Relaxed structures: Fm-3m GeTe(110) on Fd-3m ZnGa2O4(110)

2 cells of GeTe(110) on 1 of ZnGa2O4(110), with [001] along [1-10]; the film is strained by −1.0% and −1.0% in the plane and +2.3% along its normal. The learned potential PET-MAD placed the film on the substrate, for up to three pairs of terminations. DFT then relaxed up to 6 Å on each side of the interface, with the rest of the substrate held and the rest of the film rigid, and the same atoms of each slab alone.

The interface (28 Ga, 22 Ge, 56 O, 22 Te and 14 Zn atoms), relaxed in r2SCAN+rVV10:
142
Lattice="5.8848 0 0 0 8.3223 0 0 0 57.6" pbc="T T F"
O 2.953 4.869 6.715
O 2.944 1.288 7.095
Ga 2.947 3.179 7.138
Zn 2.944 6.181 8.109
O 1.428 7.407 8.419
O 4.459 7.407 8.42
Ga 1.605 0.915 8.497
Ga 4.281 0.913 8.5
O 1.551 2.928 8.464
O 4.336 2.924 8.47
Zn 0 3.943 8.722
O 0.002 0.962 9.604
Ga 0.002 7.223 9.677
O 2.943 1.165 9.869
Ga 2.942 3.124 9.95
O 2.942 5.07 9.98
O 0.001 5.299 9.992
Zn 0 2.032 11.315
Ga 1.485 5.237 11.332
Ga 4.399 5.237 11.332
O 1.31 7.183 11.316
O 4.574 7.184 11.318
O 1.576 3.222 11.351
O 4.307 3.221 11.351
Zn 2.942 8.228 11.391
O 2.942 5.106 12.661
O 0 5.296 12.661
Ga 2.942 3.121 12.796
Ga 0 7.282 12.796
O 0 0.945 12.93
O 2.942 1.135 12.93
Ga 1.471 1.04 14.267
Ga 4.414 1.04 14.267
O 1.605 3.026 14.267
O 4.279 3.026 14.267
Zn 0 4.161 14.267
Zn 2.942 6.242 14.267
O 1.337 7.377 14.267
O 4.548 7.377 14.267
O 0 0.945 15.604
O 2.942 1.135 15.604
Ga 2.942 3.121 15.738
Ga 0 7.282 15.738
O 2.942 5.106 15.872
O 0 5.296 15.872
Zn 2.942 0 17.209
Zn 0 2.081 17.209
O 1.605 3.216 17.209
O 4.279 3.216 17.209
Ga 1.471 5.202 17.209
Ga 4.414 5.202 17.209
O 1.337 7.187 17.209
O 4.548 7.187 17.209
O 2.942 5.106 18.546
O 0 5.296 18.546
Ga 2.942 3.121 18.68
Ga 0 7.282 18.68
O 0 0.945 18.815
O 2.942 1.135 18.815
Ga 1.471 1.04 20.151
Ga 4.414 1.04 20.151
O 1.605 3.026 20.151
O 4.279 3.026 20.151
Zn 0 4.161 20.151
Zn 2.942 6.242 20.151
O 1.337 7.377 20.151
O 4.548 7.377 20.151
O 0 0.945 21.488
O 2.942 1.135 21.488
Ga 2.942 3.121 21.623
Ga 0 7.282 21.623
O 2.942 5.106 21.757
O 0 5.296 21.757
Zn 0.002 2.091 23.074
O 1.602 3.222 23.079
O 4.289 3.225 23.077
Ga 1.466 5.208 23.084
Ga 4.422 5.21 23.083
O 1.322 7.176 23.097
O 4.567 7.175 23.093
Zn 2.946 8.273 23.057
O 2.946 5.082 24.398
Ga 2.95 3.136 24.516
O 0.003 5.258 24.462
O 2.953 1.188 24.612
O 0.003 1.014 24.727
Ga 0.004 7.224 24.669
Ga 1.514 0.992 25.904
Ga 4.384 0.982 25.932
Zn 2.95 6.358 25.884
O 1.39 7.46 25.948
O 4.502 7.457 25.934
O 1.597 2.987 26.046
O 4.3 2.979 26.052
Zn 0.009 4.189 26.121
O 2.929 1.126 27.299
Ga 2.949 3.226 27.385
O 2.969 5.109 27.381
Te 5.803 5.332 28.536
Te 5.843 0.907 28.648
Ge 2.642 0.356 29.035
Ge 2.513 5.82 29.016
Te 2.966 3.146 30.039
Ge 5.804 3.156 30.189
Te 1.606 7.223 31.785
Ge 4.357 7.215 32.012
Te 4.524 1.003 33.744
Ge 1.396 0.827 33.838
Te 4.53 5.11 33.752
Ge 1.401 5.259 33.829
Te 1.505 3.044 35.816
Te 1.505 7.205 35.816
Ge 4.368 3.043 36.048
Ge 4.368 7.204 36.048
Te 4.448 0.964 37.966
Te 4.448 5.125 37.966
Ge 1.426 0.963 38.198
Ge 1.426 5.124 38.198
Te 1.505 3.044 40.116
Te 1.505 7.205 40.116
Ge 4.368 3.043 40.348
Ge 4.368 7.204 40.348
Te 4.448 0.964 42.266
Te 4.448 5.125 42.266
Ge 1.426 0.963 42.498
Ge 1.426 5.124 42.498
Te 1.505 3.044 44.416
Te 1.505 7.205 44.416
Ge 4.368 3.043 44.648
Ge 4.368 7.204 44.648
Ge 1.293 0.964 46.53
Ge 1.293 5.125 46.53
Te 4.44 0.964 46.564
Te 4.44 5.125 46.564
Te 1.476 3.044 48.714
Te 1.476 7.205 48.714
Ge 4.308 3.053 49.045
Ge 4.308 7.214 49.045
Ge 1.26 0.97 50.603
Ge 1.26 5.131 50.603
Te 4.45 0.97 50.91
Te 4.45 5.131 50.91

The strained slab of Fm-3m GeTe(110) alone (22 Ge and 22 Te atoms), relaxed in r2SCAN+rVV10:
44
Lattice="5.8848 0 0 0 8.3223 0 0 0 34.56" pbc="T T F"
Te 4.685 0.874 6.603
Te 4.684 5.035 6.601
Ge 1.487 0.874 6.824
Ge 1.486 5.034 6.823
Ge 4.525 2.956 8.543
Ge 4.525 7.116 8.541
Te 1.696 2.954 8.675
Te 1.696 7.114 8.674
Te 4.585 0.873 10.847
Te 4.586 5.034 10.848
Ge 1.424 0.872 10.975
Ge 1.423 5.033 10.976
Te 1.592 2.953 12.869
Te 1.592 7.114 12.869
Ge 4.455 2.952 13.101
Ge 4.455 7.113 13.101
Te 4.535 0.872 15.019
Te 4.535 5.033 15.019
Ge 1.513 0.871 15.251
Ge 1.513 5.032 15.251
Te 1.592 2.953 17.169
Te 1.592 7.114 17.169
Ge 4.455 2.952 17.401
Ge 4.455 7.113 17.401
Te 4.535 0.872 19.319
Te 4.535 5.033 19.319
Ge 1.513 0.871 19.551
Ge 1.513 5.032 19.551
Te 1.592 2.953 21.469
Te 1.592 7.114 21.469
Ge 4.455 2.952 21.701
Ge 4.455 7.113 21.701
Ge 1.38 0.873 23.582
Te 4.527 0.873 23.617
Ge 1.38 5.034 23.582
Te 4.527 5.034 23.617
Te 1.563 2.952 25.767
Te 1.563 7.113 25.767
Ge 4.395 2.962 26.097
Ge 4.395 7.123 26.097
Ge 1.347 0.879 27.655
Ge 1.347 5.04 27.655
Te 4.537 0.878 27.963
Te 4.537 5.039 27.963
